Relaxed structures: Al3Sr on amorphous ZrO2

The learned potential PET-MAD made the oxide and the electrode by melting and quenching. DFT then relaxed the atoms toward forces of 0.1 eV/Å.

A periodic stack of oxide and electrode (Al35O84Sr11Zr42), relaxed in r2SCAN:
172
Lattice="10.5 0 0 0 10.5 0 0 0 26.2596" pbc="T T T"
O 5.534 0.625 0.024
O 8.693 1.095 0.006
O 3.208 4.494 0.05
O 3.333 7.308 0.095
O 6.79 5.404 0.176
O 2.739 0.314 0.283
Zr 4.195 9.346 0.403
Zr 3.616 2.265 0.48
Zr 1.544 6.11 0.606
Zr 9.594 9.368 0.609
O 8.386 7.501 0.811
Zr 10.203 2.573 0.881
O 0.334 0.497 1.187
Zr 7.004 1.198 1.323
O 0.588 4.447 1.286
O 0.474 7.754 1.355
O 5.357 2.929 1.512
O 8.106 2.955 1.652
O 5.506 8.453 1.657
O 8.008 9.864 1.801
Zr 6.831 4.511 2.046
O 5.053 5.79 2.051
O 2.516 2.504 2.233
O 2.962 8.932 2.258
Zr 2.056 0.29 2.458
O 2.367 6.111 2.5
Zr 7.376 7.968 2.514
Zr 4.162 7.363 2.996
O 10.471 2.603 3.071
O 7.824 5.951 3.067
O 6.176 0.91 3.199
Zr 1.431 4.1 3.314
Zr 4.487 2.313 3.429
Zr 1.026 7.631 3.437
O 0.758 9.67 3.72
O 0.172 5.729 3.792
O 8.931 8.124 3.842
O 6.123 3.786 3.887
O 5.822 7.876 4.133
O 3.136 0.787 4.202
O 8.767 0.674 4.261
O 3.335 3.957 4.277
O 2.777 7.516 4.609
Zr 8.977 6.178 4.819
Zr 6.861 0.604 5.105
Zr 9.726 2.377 5.056
O 8.732 4.192 5.209
O 1.02 3.474 5.281
Zr 9.791 9.642 5.303
O 5.154 1.933 5.431
O 0.258 7.691 5.504
Zr 6.586 3.923 5.79
O 7.071 6.05 5.809
O 7.836 9.399 6.015
Zr 3.664 0.48 6.104
O 10.409 0.851 6.245
O 7.658 2.117 6.176
Zr 6.085 7.84 6.226
Zr 2.93 3.816 6.265
O 5.451 9.983 6.362
Zr 2.207 7.633 6.615
O 4.873 4.315 6.803
O 2.349 9.608 6.783
O 4.293 7.387 6.874
O 2.815 2.002 7.081
O 2.205 5.471 7.281
Sr 1.083 0.659 8.424
Sr 7.196 10.315 8.417
Al 0.841 5.475 8.577
Sr 4.5 5.799 8.791
Al 10.23 7.932 8.771
Al 7.655 7.087 8.99
Al 10.106 3.615 10.141
Al 3.786 1.389 10.328
Al 4.047 9.216 10.299
Al 1.685 7.876 10.661
Al 7.769 2.321 10.817
Al 7.362 5.085 10.826
Al 9.885 6.282 11.013
Al 6.348 8.069 11.037
Al 1.895 5.184 11.087
Al 5.299 3.362 11.276
Al 6.043 0.352 11.385
Al 1.485 2.165 11.434
Sr 9.304 10.042 11.931
Al 4.596 6.029 11.985
Al 2.212 10.084 12.145
Al 8.072 6.863 12.848
Al 2.93 3.831 13.029
Al 4.078 1.327 13.171
Sr 9.524 3.723 13.502
Al 6.746 1.958 13.571
Al 6.282 4.737 13.865
Sr 1.197 7.152 13.996
Sr 5.62 8.548 14.158
Al 1.567 1.712 14.253
Al 3.945 5.632 14.769
Al 8.823 8.562 14.754
Al 2.875 9.988 14.875
Al 8.032 0.499 15.349
Al 4.017 3.042 15.311
Al 7.813 6.21 15.447
Al 0.253 10.261 15.485
Al 1.612 4.111 15.556
Al 5.199 0.769 15.697
Al 10.058 5.475 16.497
Sr 6.868 3.361 17.099
Al 9.643 0.788 17.665
Al 10.305 3.266 17.867
Sr 8.005 8.579 17.899
Sr 3.38 5.059 18.049
Sr 2.552 1.286 18.126
O 5.332 3.787 18.929
Zr 10.119 5.992 19.249
O 9.982 7.966 19.312
O 4.537 6.619 19.481
O 2.72 3.271 19.742
O 10.242 3.722 19.694
O 8.042 5.694 19.682
O 1.665 5.847 19.812
O 6.668 8.662 20.138
O 4.377 0.969 20.2
O 2.37 8.767 20.173
Zr 0.066 9.676 20.202
O 7.322 2.041 20.362
Zr 6.275 6.686 20.407
O 1.453 0.628 20.456
Zr 4.647 2.988 20.565
Zr 8.306 3.814 20.767
Zr 3.059 7.063 20.915
Zr 6.86 0.215 21.081
Zr 1.475 4.171 21.146
O 8.812 10.102 21.233
O 6.423 4.616 21.413
Zr 3.076 10.34 21.367
O 9.885 5.129 21.646
O 4.96 6.869 21.947
O 3.367 3.872 22.125
O 0.254 8.694 22.223
O 1.939 6.04 22.332
O 5.198 10.08 22.267
O 5.524 2.288 22.431
O 8.464 3.244 22.746
O 3.049 8.395 22.662
O 2.599 0.68 23.108
O 0.965 3.582 23.107
O 7.269 8.117 23.111
O 7.421 0.423 23.221
Zr 9.004 9.281 23.17
Zr 5.193 8.3 23.348
Zr 6.256 4.07 23.406
Zr 1.271 7.599 23.626
Zr 9.818 4.876 23.667
O 10.11 0.565 23.885
Zr 5.308 1.009 24.031
O 7.749 5.363 23.973
O 9.717 7.005 24.033
Zr 2.7 4.037 24.128
O 4.679 5.031 24.247
Zr 8.586 1.875 24.338
O 4.378 9.679 24.644
Zr 1.509 0.566 24.729
O 3.871 2.365 24.666
O 6.652 2.53 24.752
O 1.291 5.701 24.816
O 1.056 9.057 25.037
Zr 7.763 7.067 25.148
O 5.748 7.486 25.179
O 8.584 9.09 25.175
O 9.537 3.464 25.257
O 1.452 2.386 25.727
Zr 4.794 5.855 26.197

A periodic stack of oxide and electrode (Al35O84Sr11Zr42), relaxed in r2SCAN:
172
Lattice="10.5 0 0 0 10.5 0 0 0 26.1631" pbc="T T T"
O 7.724 9.592 0.273
O 2.337 1.352 0.476
Zr 9.057 2.881 0.689
O 0.244 4.437 0.835
O 4.923 0.922 0.984
O 3.005 6.739 1.352
O 8.236 4.657 1.515
Zr 8.896 8.547 1.538
O 7.471 1.71 1.586
O 3.187 3.518 1.593
O 5.687 5.148 1.652
O 0.035 7.034 1.673
Zr 1.865 8.486 1.788
O 0.2 9.67 1.95
O 10.247 2.188 2.128
Zr 3.429 1.539 2.365
Zr 3.834 5.289 2.471
O 3.164 9.899 2.494
Zr 10.454 5.288 2.616
O 7.753 7.349 2.69
O 8.441 9.936 3.126
Zr 7.133 5.274 3.173
Zr 10.356 0.65 3.376
O 1.732 4.918 3.39
Zr 6.946 1.156 3.465
O 4.734 6.891 3.627
O 4.895 1.747 3.739
O 5.95 9.815 3.717
O 1.878 1.503 3.829
O 2.02 8.006 3.825
O 6.696 3.515 3.996
O 9.071 5.022 3.969
Zr 4.052 8.895 4.195
O 8.786 1.661 4.335
O 4.095 4.54 4.4
Zr 7.315 8.436 4.487
O 9.457 7.896 5.039
O 7.073 6.296 5.077
Zr 1.938 4.125 5.265
O 0.289 10.407 5.347
Zr 5.301 3.069 5.458
Zr 4.763 6.294 5.637
O 0.521 5.641 5.679
Zr 1.701 7.36 5.732
O 5.515 8.233 5.701
O 3.386 10.141 5.658
O 0.542 2.736 5.927
Zr 9.025 5.946 5.929
Zr 1.951 0.973 5.969
O 6.715 1.755 6.036
O 7.736 9.661 6.038
O 3.253 2.699 6.106
Zr 8.883 2.208 6.269
O 2.851 5.667 6.397
Zr 9.532 9.155 6.689
O 5.435 4.611 6.814
O 8.575 4.131 6.858
Sr 5.614 10.133 7.206
O 0.949 8.388 7.253
O 8.765 7.234 7.461
O 9.356 0.772 7.571
Sr 3.462 4.102 8.386
Sr 7.257 5.363 8.575
Al 2.75 0.742 9.074
Sr 1.212 7.975 9.649
Sr 10.016 1.508 9.86
Al 5.152 1.671 9.966
Al 4.454 6.922 9.986
Al 0.197 4.873 10.656
Al 4.023 9.609 10.703
Al 2.843 2.368 11.212
Al 6.565 7.989 11.339
Al 6.914 0.23 11.384
Al 8.73 6.503 11.432
Al 2.79 5.294 11.46
Sr 5.833 4.157 11.932
Al 9.184 9.194 11.89
Al 4.565 0.879 12.615
Al 4.09 7.541 12.568
Al 0.777 3.075 12.663
Al 8.992 4.267 12.751
Al 8.955 1.386 12.916
Sr 1.536 10.489 13.446
Sr 0.658 6.846 13.53
Al 6.133 9.492 13.681
Al 3.523 5.284 14.124
Al 8.984 9.206 14.582
Al 7.553 2.934 14.67
Sr 6.96 6.369 14.768
Al 2.277 2.863 14.962
Al 3.651 7.839 15.144
Al 4.434 0.892 15.404
Al 9.817 4.251 15.396
Al 4.963 3.562 15.504
Al 9.692 1.526 15.637
Al 7.224 0.337 15.943
Al 1.785 5.11 16.212
Al 9.775 6.738 16.446
Al 2.562 9.815 16.489
Al 10.403 9.697 16.742
Al 5.29 9.09 16.92
Al 4.399 5.922 16.976
Al 7.943 8.45 17.245
Al 1.814 7.451 17.337
Sr 7.434 3.314 17.842
Sr 1.622 2.207 18.153
O 5.036 9.274 18.69
O 7.872 8.352 19.066
O 1.688 7.452 19.182
O 3.578 3.398 19.357
O 1.093 4.38 19.361
Zr 2.896 5.263 19.515
Zr 9.973 8.189 19.451
O 6.219 2.467 19.731
Zr 3.085 9.064 19.751
O 2.542 0.695 19.931
O 8.719 3.486 19.878
Zr 6.205 8.605 20.248
Zr 4.392 1.842 20.418
O 4.349 7.478 20.51
Zr 10.164 4.511 20.706
O 9.726 6.524 20.688
O 9.732 9.656 20.673
O 4.493 10.203 21.096
O 6.838 6.836 21.184
Zr 7.246 3.086 21.355
O 7.045 9.978 21.402
O 2.993 5.442 21.533
O 1.927 9.055 21.458
O 5.724 4.413 22.034
Zr 2.095 0.462 22.075
O 3.32 2.2 22.051
O 5.829 1.853 22.216
Zr 4.942 6.393 22.215
O 8.724 1.913 22.342
O 0.611 3.715 22.332
O 8.587 4.532 22.32
Zr 8.395 6.57 22.429
Zr 8.797 10.365 22.371
O 5.496 8.255 23.037
Zr 5.402 10.365 23.012
O 0.354 10.476 23.1
O 8.956 8.397 23.228
Zr 1.942 5.138 23.397
O 0.067 6.343 23.436
Zr 0.738 8.381 23.545
Zr 4.762 3.301 23.616
O 3.225 10.38 23.619
O 2.499 7.378 23.662
Zr 9.632 3.217 23.84
O 4.13 5.486 23.889
O 7.114 6.351 23.935
O 7.306 10.308 23.931
O 2.803 3.345 24.343
O 5.067 1.445 24.567
Zr 6.971 8.305 24.843
O 5.978 3.904 25.09
O 8.118 2.059 25.218
O 8.836 4.574 25.172
O 5.375 9.598 25.229
O 0.103 2.373 25.418
Zr 3.538 7.014 25.438
O 0.379 8.126 25.429
O 1.997 5.595 25.493
Zr 10.322 6.07 25.594
Zr 3.635 0.176 25.651
O 5.564 7.006 25.824
Zr 6.682 0.839 25.93
Zr 6.905 5.37 25.969
Zr 1.797 3.327 26.07
O 8.368 7.102 26.081
O 2.856 8.861 26.118

A periodic stack of oxide and electrode (Al35O84Sr11Zr42), relaxed in r2SCAN:
172
Lattice="10.5 0 0 0 10.5 0 0 0 25.0678" pbc="T T T"
O 2.726 2.203 0.055
Zr 7.261 9.564 0.108
Zr 3.754 4.089 0.182
Zr 7.445 2.305 0.364
O 9.373 3.283 0.371
O 1.477 8.069 0.394
O 9.242 8.76 0.829
O 0.614 1.102 0.903
O 8.43 0.622 1.016
O 7.482 6.076 1.13
O 5.782 0.315 1.218
O 3.032 10.41 1.329
O 10.286 5.973 1.35
O 3.398 5.651 1.493
Zr 5.372 6.683 1.549
O 1.281 3.597 1.808
O 4.208 8.271 1.847
O 6.806 8.426 1.923
Zr 2.284 1.724 2.215
O 7.073 3.123 2.16
Zr 8.824 7.266 2.209
O 3.87 3.315 2.3
Zr 9.73 3.968 2.286
Zr 2.055 8.7 2.281
Zr 9.893 0.07 2.383
Zr 5.165 9.75 2.969
O 0.026 8.507 3.132
O 1.414 0.097 3.231
Zr 2.362 4.887 3.167
O 9.879 2.181 3.31
Zr 5.545 2.551 3.315
O 8.571 5.265 3.303
O 4.022 0.985 3.433
O 5.581 6.074 3.419
O 2.158 6.893 3.506
O 6.507 0.865 3.853
O 0.392 4.577 4.09
O 3.466 9.055 4.193
O 8.937 10.239 4.237
O 2.156 2.522 4.289
O 8.457 7.469 4.379
O 6.15 9.014 4.7
Zr 6.398 6.991 4.907
O 3.151 5.082 5.048
Zr 2.567 0.296 5.052
O 5.601 3.343 5.128
Zr 9.349 5.619 5.11
Zr 0.27 2.597 5.215
Zr 10.164 8.823 5.24
Zr 2.905 7.219 5.421
Zr 7.399 10.486 5.412
O 0.571 0.683 5.673
O 0.223 6.887 5.75
O 1.766 8.982 6.01
O 9.167 3.779 6.138
O 4.786 7.13 6.111
Zr 3.42 3.357 6.245
O 7.34 5.639 6.165
O 3.643 1.385 6.287
O 8.544 9.094 6.532
Zr 7.042 3.584 6.619
O 1.467 3.44 6.692
O 7.599 1.572 6.772
O 4.97 3.894 7.566
Al 1.28 8.862 7.784
Al 9.142 9.071 8.264
Sr 0.156 4.525 8.39
Sr 5.691 6.438 8.355
Al 8.263 1.276 8.545
Al 2.505 6.886 8.726
Al 0.528 0.414 9.33
Al 4.882 3.276 9.271
Al 6.919 9.712 9.576
Al 2.903 9.437 9.734
Al 7.554 3.821 9.768
Al 2.385 2.268 10.124
Al 4.715 0.755 10.19
Al 2.845 4.915 10.337
Al 8.43 7.468 10.339
Al 9.871 2.314 10.718
Al 0.708 7.752 10.654
Al 7.194 1.52 11.06
Al 3.83 7.326 11.127
Al 9.209 10.115 11.146
Al 6.322 6.331 11.54
Al 1.505 3.472 12.388
Sr 4.912 3.359 12.458
Sr 9.005 4.77 12.502
Al 1.783 6.205 12.601
Sr 6.138 9.405 12.737
Sr 1.932 10.499 12.743
Al 8.444 1.126 13.527
Sr 9.495 8.157 13.648
Al 3.862 7.344 13.881
Al 6.392 5.912 14.23
Al 10.482 2.479 14.454
Al 7.987 3.377 15.352
Al 5.234 3.717 15.533
Al 10.152 0.216 15.602
Sr 1.682 4.83 15.676
Al 4.581 9.241 15.662
Al 8.831 6.052 15.829
Al 4.599 6.426 16.219
Al 6.769 7.843 16.163
Sr 1.68 8.293 16.444
Al 9.045 8.745 16.851
Sr 6.82 0.764 17.063
Al 9.827 2.48 17.067
Al 6.735 5.095 17.115
Sr 2.534 1.604 17.215
O 1.441 6.286 17.899
O 3.436 3.949 18.309
O 2.165 9.778 18.325
O 4.674 1.303 18.513
O 9.88 8.298 18.476
O 6.534 4.249 18.688
Zr 3.198 5.894 18.789
Zr 4.267 9.627 18.754
O 6.248 9.656 19.019
Zr 4.859 3.062 19.43
O 9.395 4.763 19.435
O 4.209 7.645 19.372
Zr 0.113 6.475 19.488
Zr 7.84 8.55 19.507
Zr 0.56 9.896 19.546
O 6.77 6.695 19.585
O 1.288 1.444 19.791
Zr 0.132 3.123 19.925
O 1.338 4.863 20.299
Zr 7.591 4.963 20.331
O 1.326 7.896 20.326
O 9.014 9.972 20.542
O 4.026 5.389 20.69
O 9.059 7.037 20.754
O 3.72 10.211 20.76
O 3.566 2.719 20.922
O 6.233 3.598 21.037
O 9.176 2.51 21.089
Zr 5.322 6.92 21.1
O 6.574 1.019 21.442
O 6.801 8.592 21.473
O 1.04 10.123 21.454
Zr 2.433 1.143 21.732
Zr 8.586 0.833 22.111
Zr 2.569 4.546 22.098
O 6.911 5.95 22.131
Zr 5.355 9.972 22.067
O 4.176 8.107 22.195
Zr 2.097 8.434 22.213
O 1.418 2.828 22.426
Zr 8.662 7.788 22.649
O 2.04 6.424 22.746
Zr 5.747 2.65 22.76
O 4.275 1.151 22.883
O 4.172 4.026 23.171
O 0.245 8.128 23.219
O 10.158 1.216 23.519
O 8.741 9.659 23.463
O 2.303 10.123 23.557
O 9.319 6.057 23.684
O 7.134 1.074 23.797
O 7.279 3.641 23.758
O 7.231 7.705 24.118
O 5.391 9.59 24.061
Zr 7.288 5.609 24.262
O 1.72 4.561 24.359
Zr 0.68 6.421 24.546
Zr 0.684 2.627 24.562
Zr 0.262 9.839 24.64
Zr 4.203 0.563 24.918
O 5.334 5.486 24.944
O 5.265 2.517 24.999

A periodic stack of oxide and electrode (Al35O84Sr11Zr42), relaxed in r2SCAN:
172
Lattice="10.5 0 0 0 10.5 0 0 0 26.1255" pbc="T T T"
Zr 7.022 8.743 0.001
Zr 3.386 9.574 0.041
O 7.93 0.072 0.098
Zr 7.479 5.274 0.088
O 8.411 3.138 0.173
Zr 6.489 1.714 0.266
Zr 3.724 5.897 0.562
O 1.59 6.277 0.856
O 10.241 1.44 1.041
O 8.295 7.273 1.12
O 3.658 7.894 1.142
O 0.162 4.015 1.321
O 10.252 9.206 1.369
O 2.395 0.069 1.462
O 4.981 1.515 1.767
O 3.014 4.236 1.77
O 6.033 9.166 1.857
O 5.13 5.881 2.018
O 7.758 4.69 2.083
O 7.46 1.677 2.16
Zr 9.025 3.028 2.228
Zr 0.732 0.339 2.515
Zr 1.241 5.197 2.634
Zr 9.157 8.062 2.779
Zr 3.658 2.594 2.868
Zr 4.807 7.783 2.954
Zr 6.284 0.372 3.216
O 0.258 6.913 3.224
Zr 6.499 5.398 3.524
O 1.912 1.758 3.558
O 9.827 1.649 3.66
O 2.811 6.739 3.705
O 7.959 9.462 3.746
O 10.009 4.271 3.82
O 4.927 3.854 3.95
O 0.097 9.495 4.068
O 8.158 6.708 4.174
O 5.392 9.247 4.349
O 4.678 1.292 4.358
O 2.134 4.186 4.41
O 7.259 1.238 4.948
O 5.27 6.594 4.866
Zr 1.427 7.779 4.923
Zr 0.517 2.888 4.961
O 7.32 4.178 5.125
Zr 9.078 0.218 5.155
Zr 3.622 5.395 5.299
Zr 6.989 8.1 5.502
O 2.54 9.37 5.582
Zr 5.757 2.772 5.652
Zr 8.973 5.452 5.691
Zr 4.328 10.142 5.859
O 10.396 6.987 5.969
O 10.375 1.366 6.228
O 2.521 6.605 6.384
O 8.213 9.457 6.434
O 10.29 4.086 6.494
O 4.715 4.266 6.572
O 7.606 6.568 6.73
O 5.076 1.221 6.894
O 5.512 8.802 6.871
Sr 6.804 0.006 8.177
Sr 0.869 6.643 8.241
Sr 5.746 6.312 8.275
Sr 10.237 2.374 8.556
Al 7.032 3.234 10.033
Al 4.459 4.143 10.454
Al 1.595 4.5 10.566
Al 9.41 9.827 10.592
Al 9.347 4.734 10.805
Al 7.089 8.582 10.838
Al 3.237 6.472 11.047
Al 2.838 2.076 11.127
Al 7.203 0.729 11.29
Al 9.222 7.293 11.434
Al 1.155 8.29 11.398
Al 0.924 0.438 11.731
Sr 4.2 9.639 11.941
Al 5.407 2.36 12.367
Al 8.377 2.813 12.37
Al 0.57 2.978 12.435
Sr 6.247 5.819 12.676
Al 3.277 4.142 12.875
Sr 0.871 6.071 13.749
Al 1.346 9.283 13.955
Sr 8.369 9.792 14.104
Al 7.326 2.864 14.793
Al 4.562 2.804 14.914
Al 10.208 3.19 14.935
Al 3.234 0.437 14.95
Al 3.831 8.272 14.976
Al 8.325 5.441 15.108
Al 3.789 5.399 15.201
Al 0.624 0.695 15.719
Al 6.29 7.469 15.825
Al 0.019 8.22 16.193
Al 6.037 4.601 16.394
Al 10.379 5.354 16.802
Al 2.227 6.619 16.939
Al 2.472 9.395 17.112
Sr 5.463 0.445 17.237
Sr 2.27 3.109 17.421
Al 7.867 8.71 17.589
Sr 8.921 2.684 17.739
Al 7.903 6.052 17.715
Al 4.495 7.757 17.808
Al 10.002 10.215 17.901
O 0.48 2.985 19.434
O 0.556 9.938 19.386
O 7.224 2.193 19.45
O 7.449 5.635 19.456
O 5.114 7.562 19.506
O 2.819 1.439 19.721
O 5.463 0.019 19.771
O 10.366 6.604 19.947
Zr 7.538 0.144 19.998
O 4.739 4.271 20.151
Zr 6.782 3.897 20.316
Zr 0.184 4.733 20.448
Zr 7.133 7.42 20.365
Zr 0.691 1.217 20.5
Zr 3.661 10.003 20.487
Zr 3.881 6.347 20.623
O 2.495 8.011 20.588
Zr 0.443 8.352 20.618
O 8.629 8.942 20.84
O 2.299 4.859 20.908
Zr 3.452 2.898 20.988
O 9.277 1.171 21.165
O 8.765 4.173 21.232
O 5.672 6.443 21.717
O 1.825 10.229 21.706
O 1.584 2.483 21.976
O 4.164 1.288 22.118
O 7.016 0.071 22.166
O 6.519 3.183 22.213
O 8.164 6.955 22.329
O 4.372 9.127 22.258
O 0.246 5.258 22.471
O 3.336 6.712 22.609
O 0.162 8.467 22.619
Zr 8.19 1.844 22.764
O 3.684 3.719 22.885
Zr 8.543 8.981 22.953
Zr 8.778 5.202 23.098
Zr 2.125 5.136 23.232
Zr 2.281 8.643 23.255
Zr 5.257 0.058 23.514
O 9.132 0.278 23.786
Zr 2.484 1.879 23.8
O 9.264 3.197 23.791
Zr 5.256 6.977 23.753
O 6.579 8.716 23.961
Zr 5.406 3.569 24.054
O 6.887 5.147 24.081
O 3.101 10.401 24.18
O 6.638 1.718 24.272
O 1.429 6.75 24.295
O 1.643 3.754 24.659
O 4.156 5.341 24.744
O 3.821 8.072 24.683
O 0.8 1.351 24.863
O 4.204 2.099 24.856
O 9.07 8.462 25.017
O 9.367 5.583 25.189
O 1.253 9.06 25.283
Zr 10.401 3.097 25.557
Zr 9.99 10.373 25.645
O 5.339 10.252 25.664
O 6.096 6.857 25.79
Zr 0.225 7.24 25.752
O 5.972 3.745 26.107

A periodic stack of oxide and electrode (Al35O84Sr11Zr42), relaxed in r2SCAN:
172
Lattice="10.5 0 0 0 10.5 0 0 0 25.7973" pbc="T T T"
Zr 2.23 2.642 0.19
Zr 2.304 8.1 0.248
Zr 9.829 0.388 0.336
Zr 7.622 3.075 0.501
Zr 9.871 5.813 0.539
O 3.438 4.132 0.754
O 0.959 9.568 0.911
O 1.093 6.701 1.031
O 6.293 10.054 0.965
O 3.74 6.62 1.131
O 3.407 1.254 1.191
O 0.894 4.116 1.209
O 0.787 1.585 1.397
O 6.169 4.549 1.429
O 6.385 7.443 1.494
O 3.445 9.132 1.55
O 6.145 2.006 1.654
O 8.815 4.439 1.658
O 8.716 1.723 1.751
O 8.862 9.665 1.905
Zr 2.357 5.326 2.161
O 9.22 6.927 2.182
Zr 2.11 0.13 2.342
Zr 7.274 0.323 2.559
Zr 7.421 5.983 2.683
Zr 10.325 2.917 2.784
Zr 4.671 7.932 2.769
Zr 5.523 3.41 3.277
O 3.545 4.339 3.484
O 5.465 6.141 3.474
Zr 9.504 8.455 3.513
O 2.803 6.939 3.586
O 5.913 9.484 3.56
O 4.156 1.937 3.689
O 0.657 4.596 3.747
O 0.675 9.716 3.747
O 1.538 1.864 3.751
O 7.351 4.314 3.976
O 3.192 9.939 4.014
O 6.59 1.567 4.168
O 7.898 7.255 4.315
O 9.42 1.879 4.395
O 8.313 9.785 4.565
Zr 4.804 0.424 4.825
O 0.288 7.396 4.965
O 4.535 8.034 5.045
Zr 2.897 2.918 5.131
Zr 4.163 5.88 5.129
Zr 2.199 8.46 5.116
Zr 0.525 0.848 5.375
O 5.158 3.945 5.356
Zr 6.622 8.341 5.531
Zr 0.58 5.5 5.596
Zr 7.936 1.04 5.736
O 2.496 4.779 5.846
Zr 7.27 4.503 6.059
O 6.161 6.305 6.131
O 3.871 1.52 6.247
O 9.306 4.748 6.219
O 6.276 10.404 6.227
O 1.197 2.487 6.262
O 1.38 9.782 6.348
O 9.576 0.694 6.867
O 7.375 2.647 6.867
Al 2.835 6.783 7.717
Al 5.454 6.43 7.826
Sr 10.258 8.921 7.89
Sr 9.917 2.978 8.003
Sr 5.271 1.684 8.192
Al 4.298 8.876 8.413
Al 7.01 8.366 8.73
Al 4.036 4.723 9.332
Al 1.041 5.812 9.333
Al 7.019 5.15 9.444
Al 2.066 3.335 10.33
Al 2.367 8.186 10.3
Al 4.837 6.923 10.479
Al 5.29 9.513 10.767
Al 8.223 9.779 10.761
Al 10.224 7.917 10.893
Al 7.329 7.154 11.38
Al 2.632 5.745 11.507
Sr 1.188 0.416 11.715
Sr 9.815 4.689 11.861
Sr 5.581 3.951 12.306
Al 6.521 0.214 12.735
Al 2.184 3.309 13.101
Al 1.106 8.047 13.14
Al 8.723 8.675 13.148
Sr 4.615 7.884 13.693
Al 8.787 1.355 13.803
Al 2.039 5.835 14.098
Al 7.504 6.339 14.106
Al 3.632 1.477 14.353
Al 0.779 1.513 14.729
Al 8.441 3.924 14.667
Al 10.005 6.649 14.847
Al 6.336 1.946 14.878
Al 2.273 9.683 14.931
Al 3.803 4.388 15.229
Al 7.329 9.829 15.228
Al 10.121 9.48 15.33
Al 0.47 4.165 15.477
Al 6.317 4.702 15.918
Al 2.361 2.688 16.626
Sr 4.566 0.141 17.237
Sr 1.744 6.909 17.22
Sr 8.78 2.017 17.313
Sr 8.273 7.214 17.512
Al 4.862 3.611 17.953
O 2.72 0.265 18.974
O 10.357 6.726 19.149
O 3.03 7.448 19.249
Zr 2.15 2.186 19.36
O 7.654 1.26 19.527
O 2.046 4.511 19.521
O 4.912 4.826 19.488
O 0.084 2.545 19.63
O 6.941 6.993 19.627
O 8.657 4.266 19.71
O 5.241 9.807 19.777
Zr 0.107 4.883 20.187
Zr 6.843 5.064 20.233
Zr 3.186 9.235 20.168
Zr 3.354 5.794 20.436
Zr 5.689 1.304 20.647
O 3.738 2.161 20.704
Zr 8.79 2.298 20.694
O 8.57 8.903 20.743
O 1.228 9.347 20.818
Zr 10.287 7.899 20.855
Zr 6.499 8.519 20.896
O 6.697 3.081 20.99
O 1.452 6.452 21.405
O 4.652 7.534 21.533
O 9.338 6.232 21.683
O 6.773 10.418 21.834
O 0.381 4.012 21.99
O 9.649 0.914 22.087
O 3.177 4.668 22.148
O 3.417 9.765 22.133
O 6.763 5.343 22.231
O 1.681 1.597 22.316
O 5.252 1.907 22.615
O 8.54 3.08 22.703
Zr 3.376 2.686 22.754
Zr 8.532 9.833 22.822
Zr 1.427 10.143 22.824
O 10.289 8.756 22.884
O 7.358 8.046 22.989
Zr 6.541 3.4 23.191
Zr 1.508 5.445 23.206
Zr 10.387 2.471 23.43
Zr 8.282 6.177 23.438
Zr 4.161 8.245 23.474
O 4.792 4.132 24.119
O 1.669 3.532 24.179
O 10.23 5.576 24.294
O 2.797 6.694 24.258
O 2.463 9.169 24.337
O 0.513 0.672 24.445
O 5.259 9.636 24.528
O 3.486 1.692 24.582
O 5.505 7.071 24.69
O 7.407 4.626 24.768
O 6.54 2.04 24.884
O 8.377 9.948 24.871
O 9.367 2.406 25.235
O 8.43 7.071 25.356
Zr 6.867 8.474 25.527
Zr 5.066 0.886 25.686
Zr 4.995 5.345 25.671
